Relaxed surfaces of Zr2SbP (P63/mmc)

Miller indices refer to the conventional cell with roughly a = 3.8 Å, c = 13.3 Å. A slab's termination, or an adsorbate's site, needn't be the most stable one. Unless it was free, the lattice is the bulk crystal's, which may come from another functional.

A (11-20) slab (10 P, 10 Sb and 20 Zr atoms), relaxed in RPBE:
40
Lattice="6.6845 0 0 0 13.4703 0 0 0 22.7186" pbc="T T F"
Sb 2.456 3.368 7.233
Sb 4.228 10.103 7.233
P 0 0 7.423
P 0 6.735 7.423
Zr 4.543 1.391 7.765
Zr 4.543 5.345 7.765
Zr 2.142 8.126 7.765
Zr 2.142 12.08 7.765
Zr 1.207 1.425 9.332
Zr 1.207 5.31 9.332
Zr 5.478 8.161 9.332
Zr 5.478 12.045 9.332
P 3.342 0 9.467
Sb 5.643 3.368 9.486
P 3.342 6.735 9.467
Sb 1.041 10.103 9.486
P 0 0 11.359
Zr 4.437 1.348 11.359
Sb 2.235 3.368 11.359
Zr 4.437 5.387 11.359
P 0 6.735 11.359
Zr 2.247 8.084 11.359
Sb 4.45 10.103 11.359
Zr 2.247 12.122 11.359
Sb 5.643 3.368 13.233
Sb 1.041 10.103 13.233
P 3.342 0 13.252
P 3.342 6.735 13.252
Zr 1.207 1.425 13.387
Zr 1.207 5.31 13.387
Zr 5.478 8.161 13.387
Zr 5.478 12.045 13.387
Zr 4.543 1.391 14.953
Zr 4.543 5.345 14.953
Zr 2.142 8.126 14.953
Zr 2.142 12.08 14.953
P 0 0 15.296
P 0 6.735 15.296
Sb 2.456 3.368 15.486
Sb 4.228 10.103 15.486

A (11-20) slab with OH added as an adsorbate (1 H, 1 O, 10 P, 10 Sb and 20 Zr atoms), relaxed in RPBE with the first 24 atoms held:
42
Lattice="6.6845 0 0 0 13.4703 0 0 0 22.7186" pbc="T T F"
Sb 2.456 3.368 5.983
Sb 4.228 10.103 5.983
P 0 0 6.173
P 0 6.735 6.173
Zr 4.543 1.391 6.515
Zr 4.543 5.345 6.515
Zr 2.142 8.126 6.515
Zr 2.142 12.08 6.515
Zr 1.207 1.425 8.082
Zr 1.207 5.31 8.082
Zr 5.478 8.161 8.082
Zr 5.478 12.045 8.082
P 3.342 0 8.217
Sb 5.643 3.368 8.236
P 3.342 6.735 8.217
Sb 1.041 10.103 8.236
P 0 0 10.109
Zr 4.437 1.348 10.109
Sb 2.235 3.368 10.109
Zr 4.437 5.387 10.109
P 0 6.735 10.109
Zr 2.247 8.084 10.109
Sb 4.45 10.103 10.109
Zr 2.247 12.122 10.109
P 3.341 0 12.002
Sb 5.603 3.384 12.032
P 3.342 6.732 11.974
Sb 1.08 10.086 12.036
Zr 1.179 1.423 12.116
Zr 1.171 5.304 12.094
Zr 5.51 8.166 12.115
Zr 5.503 12.047 12.114
Zr 4.533 1.395 13.709
Zr 2.148 12.078 13.712
Zr 4.418 5.481 13.845
Zr 2.282 7.978 13.854
P 6.682 0 14.046
P 0.005 6.73 14.009
Sb 2.392 3.324 14.201
Sb 4.284 10.14 14.179
O 3.273 6.663 15.305
H 2.662 6.11 15.824
